Relaxed structures from a DFT study of interstitial H in a stack of monoclinic HfO2(010) between TiN(001) electrodes

They can include metastable forms and reference structures, such as a clean host or a free molecule. Learned potentials proposed many of the starting structures, and made any amorphous part.

A periodic cell (HHf56N60O112Ti60), relaxed in r2SCAN:
289
Lattice="10.59 0 0 3.6134 10.0883 0 0.1023 0.1834 29.9502" pbc="T T T"
Ti 7.378 0.646 0.048
Ti 3.293 1.369 0.02
Ti 8.029 4.887 0.02
N 5.959 5.29 0.015
Ti 3.891 5.793 -0.001
N 12.42 6.145 0.022
Ti 6.278 7.394 0.023
Ti 8.65 9.083 0.007
N 6.577 9.463 0.013
N 9.415 0.232 0.061
N 5.306 1.074 0.059
Ti 9.703 2.349 0.065
Ti 5.704 3.166 0.052
Ti 1.481 4.104 0.064
N 10.71 8.652 0.063
Ti 4.475 9.824 0.067
Ti 12.696 8.236 0.163
N 7.377 0.668 2.143
Ti 5.316 1.07 2.142
N 3.265 1.493 2.08
Ti 1.209 1.915 2.088
N 9.749 2.359 2.111
Ti 7.7 2.783 2.111
N 5.641 3.184 2.112
Ti 3.582 3.615 2.062
N 1.526 4.02 2.11
Ti 10.07 4.47 2.108
N 8.008 4.876 2.097
Ti 5.954 5.292 2.107
N 3.896 5.704 2.096
Ti 12.422 6.11 2.14
N 10.372 6.555 2.124
Ti 8.316 6.969 2.107
N 6.27 7.375 2.1
Ti 4.224 7.788 2.092
N 12.738 8.23 2.13
N 8.621 9.062 2.123
Ti 6.58 9.469 2.121
N 4.511 9.901 2.114
Ti 9.43 0.267 2.151
Ti 10.658 8.645 2.165
N 9.429 0.246 4.24
N 5.261 1.036 4.182
Ti 3.254 1.507 4.21
N 1.215 1.921 4.2
Ti 9.758 2.351 4.219
N 7.751 2.819 4.171
Ti 5.63 3.201 4.202
N 3.585 3.6 4.216
Ti 1.529 4.029 4.211
N 10.065 4.455 4.244
Ti 8.011 4.883 4.242
N 5.95 5.278 4.234
Ti 3.901 5.692 4.238
N 12.43 6.127 4.248
N 8.318 6.966 4.249
Ti 6.263 7.372 4.239
N 4.206 7.799 4.211
Ti 12.735 8.232 4.248
N 6.567 9.479 4.233
Ti 4.514 9.901 4.21
Ti 7.382 0.669 4.272
Ti 10.367 6.552 4.275
N 10.682 8.659 4.273
Ti 8.627 9.043 4.259
H 6.508 1.937 5.325
Ti 9.47 0.242 6.337
Ti 5.359 1.138 6.311
N 3.279 1.499 6.326
Ti 1.223 1.936 6.291
N 9.737 2.349 6.33
Ti 7.643 2.751 6.327
N 1.523 4.024 6.34
N 3.889 5.701 6.346
N 6.263 7.378 6.338
Ti 4.212 7.795 6.323
N 12.749 8.226 6.342
N 4.525 9.904 6.316
N 7.448 0.577 6.441
Ti 3.564 3.597 6.352
Ti 10.064 4.451 6.396
N 7.996 4.847 6.362
Ti 5.939 5.284 6.365
Ti 12.424 6.121 6.373
N 10.374 6.54 6.359
Ti 8.325 6.954 6.4
Ti 10.677 8.627 6.407
N 8.63 9.091 6.358
Ti 6.57 9.478 6.359
N 5.568 3.274 6.475
Ti 7.395 0.788 8.439
N 5.325 1.091 8.446
Ti 3.25 1.522 8.393
N 1.225 1.926 8.365
Ti 9.797 2.275 8.382
Ti 1.548 3.979 8.398
Ti 7.922 4.764 8.414
Ti 3.902 5.693 8.413
Ti 10.415 6.526 8.393
Ti 6.193 7.357 8.389
N 4.211 7.803 8.406
Ti 12.826 8.282 8.385
Ti 8.62 9.173 8.374
Ti 4.521 9.922 8.378
N 9.473 0.245 8.495
N 7.677 2.774 8.452
N 3.533 3.587 8.487
N 8.346 6.96 8.549
N 6.577 9.46 8.539
Ti 5.565 3.157 8.61
N 10.048 4.432 8.587
N 5.931 5.275 8.585
N 12.436 6.159 8.564
N 10.671 8.674 8.568
O 3.204 1.334 10.444
O 9.928 2.253 10.481
O 3.846 5.633 10.511
O 6.382 7.324 10.507
O 4.518 9.889 10.462
O 7.715 0.635 10.552
O 5.232 3.343 10.632
O 12.099 4.238 10.607
O 7.979 4.921 10.595
O 12.654 8.344 10.572
O 10.441 6.572 10.691
Hf 8.335 6.902 10.696
Hf 10.651 8.944 10.718
O 8.585 8.986 10.723
Hf 10.005 4.154 10.769
Hf 6.427 9.497 10.761
Hf 12.624 6.3 10.868
Hf 9.707 0.332 11.155
Hf 5.719 5.233 11.257
Hf 3.222 3.06 11.363
O 5.278 6.659 12.613
O 1.685 2.681 12.711
O 9.706 4.2 12.804
O 4.124 4.271 12.833
O 10.996 9.003 12.797
O 6.293 9.337 12.825
O 9.33 1.387 12.919
O 4.193 1.713 12.88
O 6.76 4.279 12.89
O 12.571 6.16 12.864
O 8.526 6.818 12.857
O 3.345 9.106 12.859
Hf 4.816 8.059 13.786
Hf 10.731 2.721 13.852
Hf 5.443 3.022 13.866
Hf 9.903 7.824 13.994
Hf 8.239 5.021 14.122
Hf 3.75 0.281 14.251
Hf 2.894 5.174 14.304
Hf 12.701 9.959 14.286
O 5.568 1.186 14.881
O 9.981 6.116 14.93
O 10.757 1.033 14.985
O 4.483 6.264 15.017
O 1.5 3.806 15.233
O 8.592 8.842 15.152
O 6.83 3.764 15.347
O 4.21 3.721 15.394
O 9.433 3.712 15.37
O 11.249 8.74 15.382
O 5.987 8.871 15.352
O 3.325 8.719 15.469
O 7.293 6.254 15.582
O 8.177 1.139 15.712
O 2.821 1.247 15.68
O 12.57 6.203 15.815
Hf 6.464 0.149 16.388
Hf 10.882 5.111 16.436
Hf 5.591 5.195 16.375
Hf 4.728 10.159 16.474
Hf 8.169 2.878 16.839
Hf 7.319 7.916 16.806
Hf 2.873 2.917 16.874
Hf 12.621 7.902 16.917
O 1.149 1.849 17.515
O 6.439 1.833 17.515
O 5.632 6.898 17.511
O 10.867 6.857 17.545
O 8.753 9.297 17.778
O 4.309 4.299 17.883
O 9.594 4.258 17.893
O 3.467 9.322 17.945
O 1.66 4.279 17.961
O 6.95 4.289 17.958
O 6.128 9.327 17.963
O 11.394 9.322 17.995
O 3.799 1.845 18.315
O 9.07 1.826 18.349
O 8.236 6.868 18.308
O 2.958 6.872 18.383
Hf 5.542 2.915 19.003
Hf 10.81 2.887 19.017
Hf 4.696 7.925 19.033
Hf 9.957 7.933 18.995
Hf 8.234 5.124 19.439
Hf 7.398 10.196 19.424
Hf 2.959 5.135 19.462
Hf 12.674 10.19 19.457
O 5.533 1.161 20.096
O 10.806 1.156 20.092
O 4.696 6.183 20.102
O 9.964 6.202 20.112
O 6.829 3.742 20.474
O 1.529 3.757 20.46
O 5.959 8.816 20.462
O 8.605 8.815 20.53
O 11.246 8.796 20.5
O 9.462 3.739 20.556
O 4.187 3.752 20.572
O 3.318 8.801 20.566
O 2.885 1.152 20.904
O 7.304 6.203 20.889
O 12.648 6.2 20.949
O 8.168 1.149 20.972
Hf 1.121 0.151 21.589
Hf 5.619 5.139 21.606
Hf 10.896 5.146 21.574
Hf 10.039 10.216 21.61
Hf 2.902 2.85 22.047
Hf 7.314 7.918 21.993
Hf 12.628 7.942 22.029
Hf 8.229 2.857 22.11
O 1.161 1.869 22.681
O 10.931 6.836 22.744
O 5.58 6.887 22.701
O 6.462 1.801 22.82
O 9.612 4.349 23.027
O 1.752 4.262 23.096
O 4.322 4.285 23.107
O 6.947 4.251 23.103
O 6.126 9.343 23.071
O 8.731 9.345 23.082
O 11.408 9.311 23.121
O 3.449 9.403 23.055
O 8.253 6.864 23.429
O 9.275 1.834 23.543
O 3.741 1.834 23.603
O 2.953 6.968 23.589
Hf 10.886 3.052 24.21
Hf 9.943 7.908 24.166
Hf 4.71 8.11 24.165
Hf 5.467 2.904 24.273
Hf 3.003 5.215 24.547
Hf 8.175 5.155 24.596
Hf 7.344 10.075 24.63
Hf 12.62 10.109 24.654
O 5.202 1.25 25.526
O 11.862 4.802 25.461
O 4.732 6.557 25.526
O 0.914 1.841 25.634
O 9.374 3.78 25.625
O 6.799 3.919 25.604
O 9.622 6.352 25.577
O 8.559 8.72 25.591
O 11.152 8.882 25.57
O 5.866 9.067 25.613
O 4.136 3.958 25.717
O 3.3 8.866 25.691
O 7.975 1.352 25.763
Hf 10.004 10.151 26.625
Hf 6.033 5.432 26.916
Hf 10.526 4.862 27.047
Hf 7.913 2.862 27.219
Hf 8.494 7.27 27.233
Hf 4.559 8.123 27.228
Hf 1.164 1.822 27.623
O 8.131 5.064 27.729
O 3.187 1.811 27.794
Hf 3.719 3.74 27.774
O 4.12 5.92 27.846
O 6.434 7.361 27.75
O 9.88 2.797 27.879
O 5.837 3.509 27.884
O 1.643 4.034 27.879
O 10.385 6.652 27.926
O 4.501 9.985 27.933
O 8.905 9.156 27.981
O 7.337 1.075 28.056
N 4.28 7.988 29.751
N 1.288 2.06 29.888
N 7.809 2.973 29.889
N 3.688 3.785 29.887
N 10.167 4.65 29.938
Ti 10.501 6.751 29.942
N 8.419 7.153 29.873

A periodic cell (HHf56N60O112Ti60), relaxed in r2SCAN:
289
Lattice="10.59 0 0 3.6134 10.0883 0 0.1023 0.1834 29.9502" pbc="T T T"
Ti 7.377 0.649 0.047
Ti 3.29 1.371 0.018
Ti 5.706 3.169 0.05
Ti 8.029 4.888 0.026
N 5.959 5.293 0.017
Ti 3.891 5.796 -0.002
N 12.419 6.144 0.018
Ti 6.28 7.401 0.022
Ti 8.646 9.084 0.005
N 6.579 9.466 0.014
N 9.41 0.234 0.064
N 5.305 1.08 0.062
Ti 9.696 2.348 0.072
Ti 1.475 4.102 0.065
N 10.711 8.652 0.063
Ti 4.476 9.827 0.069
Ti 12.697 8.237 0.157
N 7.373 0.668 2.142
Ti 5.313 1.077 2.142
N 3.257 1.503 2.075
Ti 1.199 1.915 2.088
N 9.739 2.356 2.118
Ti 7.691 2.784 2.123
N 5.637 3.199 2.098
Ti 3.581 3.62 2.06
N 1.521 4.021 2.109
Ti 10.063 4.463 2.106
N 8.006 4.876 2.104
Ti 5.956 5.307 2.103
N 3.897 5.708 2.093
Ti 12.42 6.11 2.134
N 10.372 6.547 2.12
Ti 8.318 6.968 2.112
N 6.274 7.383 2.101
Ti 4.229 7.79 2.082
N 12.742 8.226 2.124
N 8.624 9.07 2.133
Ti 6.584 9.479 2.127
N 4.51 9.902 2.115
Ti 9.426 0.262 2.155
Ti 10.658 8.642 2.163
N 9.419 0.245 4.239
N 5.252 1.206 4.165
Ti 3.243 1.52 4.207
N 1.207 1.923 4.2
Ti 9.751 2.352 4.223
N 7.683 2.765 4.236
Ti 5.627 3.225 4.189
N 3.574 3.613 4.21
Ti 1.52 4.027 4.208
N 10.055 4.445 4.247
Ti 8.005 4.871 4.245
N 5.952 5.289 4.231
Ti 3.902 5.702 4.236
N 12.433 6.12 4.247
Ti 6.26 7.373 4.246
N 4.213 7.803 4.211
Ti 12.756 8.221 4.243
N 10.736 8.567 4.223
N 6.58 9.488 4.237
Ti 4.516 9.902 4.213
Ti 7.348 0.653 4.277
Ti 10.366 6.529 4.27
N 8.323 6.978 4.251
Ti 8.656 9.083 4.279
H 9.776 9.956 5.276
Ti 9.463 0.247 6.335
Ti 5.334 1.091 6.304
N 3.274 1.502 6.321
Ti 1.222 1.933 6.293
N 9.748 2.35 6.332
Ti 7.672 2.794 6.345
Ti 3.584 3.583 6.337
N 1.53 4.023 6.339
N 3.892 5.694 6.341
N 6.256 7.372 6.341
Ti 4.205 7.795 6.329
N 12.743 8.23 6.337
N 4.517 9.905 6.316
N 7.448 0.712 6.434
N 5.625 3.181 6.379
Ti 10.06 4.452 6.403
N 7.997 4.858 6.357
Ti 5.942 5.267 6.356
Ti 12.425 6.125 6.374
N 10.378 6.546 6.359
Ti 8.322 6.931 6.405
Ti 10.687 8.632 6.405
N 8.572 9.015 6.422
Ti 6.558 9.488 6.358
Ti 7.399 0.805 8.444
N 5.329 1.093 8.447
Ti 3.245 1.519 8.392
N 1.229 1.925 8.37
Ti 9.81 2.286 8.386
Ti 1.556 3.98 8.395
Ti 7.929 4.769 8.419
Ti 3.9 5.679 8.405
Ti 10.421 6.526 8.394
Ti 6.182 7.342 8.387
N 4.209 7.798 8.409
Ti 12.824 8.281 8.382
Ti 8.611 9.175 8.388
Ti 4.512 9.924 8.379
N 9.468 0.251 8.497
N 7.673 2.777 8.466
N 3.547 3.579 8.471
N 6.572 9.454 8.543
Ti 5.571 3.151 8.616
N 10.055 4.432 8.587
N 5.932 5.259 8.566
N 12.441 6.155 8.562
N 8.345 6.956 8.556
N 10.665 8.687 8.566
O 3.203 1.329 10.445
O 9.933 2.255 10.486
O 3.85 5.622 10.505
O 6.38 7.314 10.508
O 4.514 9.887 10.464
O 7.712 0.634 10.56
O 5.236 3.337 10.624
O 12.105 4.233 10.607
O 7.978 4.917 10.6
O 12.655 8.342 10.571
O 10.444 6.569 10.693
Hf 8.335 6.897 10.698
Hf 10.654 8.938 10.719
O 8.586 8.981 10.722
Hf 10.009 4.157 10.77
Hf 6.421 9.492 10.761
Hf 12.631 6.298 10.864
Hf 9.704 0.335 11.156
Hf 5.719 5.229 11.264
Hf 3.222 3.053 11.368
O 5.27 6.658 12.613
O 1.688 2.679 12.715
O 9.709 4.2 12.805
O 4.131 4.267 12.831
O 10.996 9 12.799
O 6.292 9.334 12.827
O 9.328 1.387 12.922
O 4.195 1.709 12.881
O 6.761 4.276 12.892
O 12.578 6.156 12.861
O 8.525 6.815 12.86
O 3.344 9.107 12.86
Hf 4.813 8.059 13.787
Hf 10.732 2.72 13.854
Hf 5.445 3.018 13.869
Hf 9.902 7.823 13.996
Hf 8.241 5.02 14.124
Hf 3.75 0.278 14.252
Hf 2.896 5.173 14.304
Hf 12.7 9.958 14.287
O 5.568 1.183 14.883
O 9.982 6.115 14.931
O 10.757 1.032 14.987
O 4.485 6.262 15.018
O 1.501 3.805 15.233
O 8.591 8.84 15.154
O 6.832 3.762 15.349
O 4.211 3.718 15.393
O 9.435 3.71 15.371
O 11.249 8.739 15.384
O 5.987 8.869 15.353
O 3.325 8.718 15.469
O 7.294 6.252 15.584
O 8.177 1.138 15.713
O 2.821 1.245 15.681
O 12.571 6.202 15.813
Hf 6.465 0.147 16.39
Hf 10.884 5.11 16.436
Hf 5.591 5.194 16.376
Hf 4.728 10.158 16.475
Hf 8.169 2.876 16.841
Hf 7.319 7.915 16.807
Hf 2.874 2.915 16.875
Hf 12.621 7.901 16.917
O 1.15 1.848 17.516
O 6.439 1.832 17.516
O 5.632 6.896 17.512
O 10.868 6.855 17.546
O 8.753 9.296 17.779
O 4.309 4.298 17.883
O 9.594 4.257 17.894
O 3.467 9.321 17.945
O 1.661 4.278 17.962
O 6.95 4.288 17.959
O 6.128 9.326 17.964
O 11.395 9.321 17.996
O 3.8 1.843 18.316
O 8.237 6.866 18.309
O 9.07 1.824 18.35
O 2.958 6.871 18.384
Hf 5.542 2.914 19.005
Hf 10.81 2.886 19.018
Hf 4.696 7.924 19.034
Hf 9.958 7.931 18.996
Hf 8.234 5.123 19.44
Hf 7.398 10.195 19.425
Hf 2.959 5.134 19.462
Hf 12.674 10.189 19.459
O 5.533 1.16 20.097
O 10.806 1.155 20.093
O 4.696 6.182 20.102
O 9.964 6.201 20.113
O 6.829 3.741 20.476
O 1.529 3.756 20.461
O 5.959 8.816 20.463
O 8.605 8.814 20.531
O 11.246 8.795 20.5
O 9.462 3.738 20.557
O 4.187 3.751 20.572
O 3.318 8.8 20.567
O 2.885 1.151 20.904
O 7.304 6.202 20.89
O 12.648 6.2 20.95
O 8.167 1.148 20.973
Hf 1.121 0.151 21.59
Hf 5.619 5.139 21.607
Hf 10.896 5.145 21.575
Hf 10.039 10.216 21.611
Hf 2.901 2.85 22.047
Hf 7.314 7.918 21.994
Hf 12.628 7.942 22.03
Hf 8.228 2.857 22.111
O 1.16 1.869 22.682
O 10.931 6.835 22.745
O 5.58 6.887 22.701
O 6.462 1.801 22.821
O 9.611 4.348 23.028
O 1.751 4.262 23.096
O 4.321 4.285 23.107
O 6.946 4.251 23.104
O 6.126 9.342 23.072
O 8.731 9.345 23.083
O 11.408 9.31 23.122
O 3.448 9.403 23.055
O 8.253 6.863 23.43
O 9.274 1.834 23.544
O 3.74 1.833 23.604
O 2.952 6.967 23.59
Hf 10.884 3.052 24.211
Hf 9.943 7.908 24.166
Hf 4.71 8.11 24.166
Hf 5.466 2.904 24.273
Hf 3.002 5.214 24.547
Hf 8.173 5.156 24.597
Hf 7.344 10.075 24.631
Hf 12.62 10.109 24.654
O 5.201 1.251 25.526
O 11.86 4.801 25.461
O 4.733 6.556 25.526
O 0.91 1.841 25.635
O 9.372 3.78 25.626
O 6.797 3.92 25.604
O 9.621 6.352 25.577
O 8.56 8.72 25.592
O 11.152 8.882 25.57
O 5.865 9.068 25.613
O 4.133 3.957 25.716
O 3.3 8.866 25.691
O 7.974 1.352 25.764
Hf 10.004 10.151 26.623
Hf 6.033 5.435 26.918
Hf 10.522 4.862 27.048
Hf 7.911 2.863 27.219
Hf 8.494 7.271 27.234
Hf 4.558 8.124 27.23
Hf 1.159 1.824 27.625
O 8.13 5.065 27.729
O 3.184 1.814 27.796
Hf 3.715 3.743 27.773
O 4.12 5.921 27.846
O 6.434 7.363 27.751
O 9.875 2.797 27.881
O 5.835 3.513 27.885
O 1.64 4.034 27.878
O 10.384 6.653 27.925
O 4.498 9.987 27.934
O 8.906 9.159 27.982
O 7.333 1.077 28.056
N 4.281 7.99 29.749
N 1.285 2.061 29.889
N 7.805 2.972 29.893
N 3.687 3.788 29.885
N 10.163 4.65 29.938
Ti 10.499 6.749 29.939
N 8.419 7.156 29.872

A periodic cell (HHf56N60O112Ti60), relaxed in r2SCAN:
289
Lattice="10.59 0 0 3.6134 10.0883 0 0.1023 0.1834 29.9502" pbc="T T T"
Ti 3.305 1.377 0.031
Ti 5.707 3.167 0.047
Ti 8.03 4.895 0.008
N 5.958 5.3 0.016
N 12.423 6.148 0.018
Ti 6.282 7.407 0.02
Ti 8.653 9.092 0.011
N 6.581 9.469 0.017
N 9.422 0.232 0.063
Ti 7.377 0.654 0.05
N 5.315 1.081 0.076
Ti 9.711 2.345 0.053
Ti 1.48 4.109 0.063
N 10.715 8.653 0.063
Ti 4.485 9.826 0.067
Ti 12.701 8.236 0.162
Ti 7.738 2.827 1.976
N 3.273 1.5 2.089
Ti 1.204 1.919 2.084
N 9.756 2.356 2.111
N 5.646 3.201 2.119
Ti 3.59 3.617 2.056
N 1.523 4.021 2.106
Ti 10.059 4.462 2.113
N 8.007 4.888 2.094
Ti 5.953 5.287 2.103
N 3.895 5.706 2.095
Ti 12.416 6.109 2.136
N 10.37 6.551 2.12
Ti 8.315 6.958 2.101
N 6.273 7.38 2.099
Ti 4.226 7.791 2.089
N 12.737 8.229 2.13
N 8.628 9.068 2.13
Ti 6.596 9.481 2.127
N 4.515 9.904 2.113
Ti 9.418 0.27 2.151
N 7.391 0.671 2.15
Ti 5.339 1.091 2.171
Ti 10.657 8.648 2.154
H 7.008 2.252 3.687
N 9.445 0.225 4.241
Ti 3.248 1.497 4.214
N 1.218 1.914 4.2
Ti 9.794 2.325 4.223
N 7.707 2.784 4.247
N 3.543 3.616 4.22
Ti 1.533 4.027 4.214
N 10.047 4.442 4.241
Ti 7.998 4.92 4.243
N 5.937 5.301 4.233
Ti 3.89 5.711 4.239
N 8.312 6.969 4.249
Ti 6.255 7.373 4.246
N 4.207 7.802 4.214
N 6.569 9.483 4.238
Ti 4.51 9.897 4.215
Ti 7.409 0.484 4.312
N 5.339 1.096 4.252
Ti 5.495 3.284 4.258
N 12.424 6.122 4.25
Ti 10.37 6.561 4.28
Ti 12.749 8.215 4.25
N 10.681 8.606 4.277
Ti 8.617 9.039 4.263
Ti 9.447 0.248 6.338
Ti 5.329 1.109 6.316
N 3.264 1.501 6.329
Ti 1.214 1.935 6.298
N 9.738 2.335 6.324
N 1.514 4.02 6.346
N 3.884 5.694 6.349
N 6.258 7.372 6.343
Ti 4.207 7.791 6.331
N 12.74 8.225 6.346
N 4.518 9.904 6.322
N 7.385 0.659 6.381
Ti 7.669 2.779 6.39
N 5.615 3.19 6.396
Ti 3.564 3.588 6.361
Ti 10.039 4.429 6.386
N 7.985 4.857 6.356
Ti 5.936 5.264 6.361
Ti 12.416 6.115 6.381
N 10.367 6.536 6.367
Ti 8.319 6.94 6.407
Ti 10.667 8.643 6.422
N 8.627 9.069 6.362
Ti 6.58 9.486 6.365
Ti 7.392 0.786 8.431
Ti 3.244 1.508 8.399
N 1.221 1.921 8.367
Ti 9.788 2.282 8.383
Ti 1.549 3.979 8.4
Ti 7.921 4.762 8.416
Ti 3.892 5.689 8.415
Ti 10.418 6.52 8.394
Ti 6.182 7.35 8.389
N 4.205 7.799 8.411
Ti 12.822 8.273 8.387
Ti 8.607 9.18 8.381
Ti 4.509 9.92 8.378
N 9.461 0.243 8.489
N 5.32 1.089 8.457
N 7.666 2.769 8.483
N 3.534 3.581 8.484
N 6.565 9.455 8.541
Ti 5.564 3.142 8.602
N 10.047 4.433 8.586
N 5.927 5.266 8.569
N 12.435 6.155 8.565
N 8.341 6.959 8.552
N 10.665 8.672 8.566
O 3.194 1.329 10.449
O 9.931 2.249 10.482
O 3.841 5.625 10.511
O 6.376 7.315 10.505
O 4.508 9.883 10.463
O 7.711 0.637 10.555
O 5.229 3.338 10.627
O 12.093 4.235 10.607
O 7.974 4.918 10.598
O 12.647 8.342 10.571
O 10.437 6.565 10.69
Hf 8.332 6.898 10.694
Hf 10.644 8.948 10.713
O 8.577 8.982 10.719
Hf 9.998 4.15 10.772
Hf 6.417 9.491 10.762
Hf 12.619 6.298 10.871
Hf 9.7 0.331 11.159
Hf 5.716 5.225 11.261
Hf 3.221 3.058 11.362
O 5.275 6.656 12.614
O 1.687 2.685 12.716
O 9.706 4.198 12.805
O 4.127 4.268 12.832
O 10.991 9 12.793
O 6.289 9.334 12.827
O 9.327 1.386 12.922
O 4.192 1.71 12.88
O 6.76 4.273 12.89
O 12.57 6.157 12.865
O 8.522 6.816 12.857
O 3.341 9.103 12.86
Hf 4.813 8.056 13.787
Hf 10.732 2.72 13.855
Hf 5.442 3.018 13.867
Hf 9.901 7.822 13.992
Hf 8.237 5.02 14.123
Hf 3.748 0.279 14.251
Hf 2.893 5.17 14.304
Hf 12.7 9.958 14.288
O 5.567 1.184 14.882
O 9.98 6.114 14.929
O 10.757 1.031 14.985
O 4.481 6.262 15.019
O 1.498 3.804 15.235
O 8.59 8.84 15.153
O 6.829 3.762 15.348
O 4.209 3.718 15.393
O 9.432 3.71 15.37
O 11.248 8.739 15.381
O 5.986 8.868 15.352
O 3.324 8.718 15.47
O 7.291 6.252 15.582
O 8.176 1.137 15.713
O 2.82 1.245 15.681
O 12.569 6.202 15.814
Hf 6.463 0.147 16.388
Hf 10.881 5.11 16.436
Hf 5.589 5.193 16.375
Hf 4.728 10.157 16.474
Hf 8.168 2.876 16.84
Hf 7.318 7.915 16.805
Hf 2.872 2.914 16.875
Hf 12.62 7.9 16.917
O 1.149 1.847 17.515
O 6.438 1.832 17.515
O 5.632 6.896 17.512
O 10.866 6.855 17.545
O 8.752 9.295 17.778
O 4.308 4.297 17.883
O 9.593 4.257 17.893
O 3.466 9.321 17.945
O 1.66 4.278 17.962
O 6.949 4.287 17.958
O 6.127 9.325 17.963
O 11.394 9.321 17.995
O 3.799 1.843 18.316
O 9.069 1.825 18.349
O 8.236 6.866 18.308
O 2.958 6.871 18.383
Hf 5.542 2.914 19.004
Hf 10.809 2.886 19.017
Hf 4.696 7.924 19.034
Hf 9.957 7.931 18.995
Hf 8.234 5.123 19.44
Hf 7.398 10.195 19.425
Hf 2.958 5.134 19.462
Hf 12.673 10.189 19.457
O 5.533 1.16 20.096
O 10.806 1.155 20.091
O 4.696 6.182 20.102
O 9.964 6.201 20.111
O 6.829 3.741 20.475
O 1.528 3.756 20.46
O 5.958 8.816 20.462
O 8.604 8.814 20.53
O 11.245 8.796 20.499
O 9.461 3.738 20.556
O 4.187 3.751 20.572
O 3.317 8.8 20.565
O 2.885 1.152 20.903
O 7.304 6.202 20.889
O 12.648 6.2 20.948
O 8.168 1.148 20.973
Hf 1.121 0.152 21.589
Hf 5.619 5.138 21.606
Hf 10.896 5.145 21.574
Hf 10.039 10.216 21.611
Hf 2.902 2.85 22.047
Hf 7.314 7.917 21.994
Hf 12.627 7.942 22.028
Hf 8.229 2.856 22.112
O 1.16 1.869 22.68
O 10.931 6.836 22.744
O 5.58 6.887 22.7
O 6.464 1.801 22.822
O 9.612 4.348 23.027
O 1.752 4.262 23.096
O 4.322 4.286 23.107
O 6.947 4.251 23.105
O 6.126 9.343 23.07
O 8.73 9.345 23.082
O 11.406 9.311 23.12
O 3.448 9.404 23.053
O 8.252 6.862 23.43
O 9.276 1.834 23.546
O 3.742 1.834 23.601
O 2.953 6.969 23.588
Hf 10.887 3.052 24.212
Hf 9.942 7.907 24.165
Hf 4.709 8.111 24.161
Hf 5.469 2.906 24.275
Hf 3.005 5.216 24.546
Hf 8.176 5.152 24.599
Hf 7.344 10.077 24.629
Hf 12.617 10.109 24.655
O 5.202 1.251 25.524
O 11.864 4.806 25.461
O 4.733 6.557 25.523
O 0.931 1.844 25.631
O 9.38 3.781 25.626
O 6.802 3.915 25.608
O 9.622 6.353 25.577
O 8.558 8.721 25.592
O 11.151 8.88 25.567
O 5.865 9.066 25.612
O 4.137 3.96 25.717
O 3.301 8.868 25.69
O 7.98 1.35 25.771
Hf 10.004 10.15 26.621
Hf 6.035 5.435 26.913
Hf 10.528 4.863 27.046
Hf 7.915 2.858 27.241
Hf 8.496 7.274 27.235
Hf 4.562 8.126 27.222
Hf 1.175 1.824 27.621
O 8.134 5.071 27.726
O 6.436 7.364 27.749
O 3.197 1.814 27.799
Hf 3.724 3.744 27.775
O 4.122 5.927 27.846
O 9.892 2.795 27.873
O 5.834 3.514 27.882
O 1.648 4.036 27.879
O 10.388 6.656 27.925
O 4.507 9.987 27.934
O 8.906 9.161 27.984
O 7.334 1.062 28.056
N 7.815 2.978 29.827
N 4.286 7.993 29.757
N 1.299 2.059 29.888
N 3.689 3.791 29.89
N 10.174 4.656 29.936
Ti 3.993 5.982 29.947
Ti 10.506 6.757 29.937
N 8.42 7.164 29.869
